Relaxed crystal structures

Ni4Rh3 (I4/mmm), relaxed in r2SCAN:
{"group": "I4/mmm", "cell": {"a": 2.612, "c": 24.959}, "sites": [["Rh", "2a", 0, 0, 0], ["Rh", "4e", 0, 0, 0.29], ["Ni", "4e", 0, 0, 0.138], ["Ni", "4e", 0, 0, 0.428]]}

Co3Pd4 (I4/mmm), relaxed in r2SCAN:
{"group": "I4/mmm", "cell": {"a": 2.717, "c": 25.27}, "sites": [["Co", "2a", 0, 0, 0], ["Co", "4e", 0, 0, 0.2775], ["Pd", "4e", 0, 0, 0.1518], ["Pd", "4e", 0, 0, 0.43]]}

Co3Pt4 (I4/mmm), relaxed in r2SCAN:
{"group": "I4/mmm", "cell": {"a": 2.717, "c": 25.662}, "sites": [["Co", "2a", 0, 0, 0], ["Co", "4e", 0, 0, 0.2783], ["Pt", "4e", 0, 0, 0.1519], ["Pt", "4e", 0, 0, 0.4302]]}

NiPt2 (I4/mmm), relaxed in r2SCAN:
{"group": "I4/mmm", "cell": {"a": 2.738, "c": 11.101}, "sites": [["Ni", "2a", 0, 0, 0], ["Pt", "4e", 0, 0, 0.3438]]}

RhPt2 (I4/mmm), relaxed in r2SCAN:
{"group": "I4/mmm", "cell": {"a": 2.752, "c": 11.826}, "sites": [["Rh", "2a", 0, 0, 0], ["Pt", "4e", 0, 0, 0.337]]}
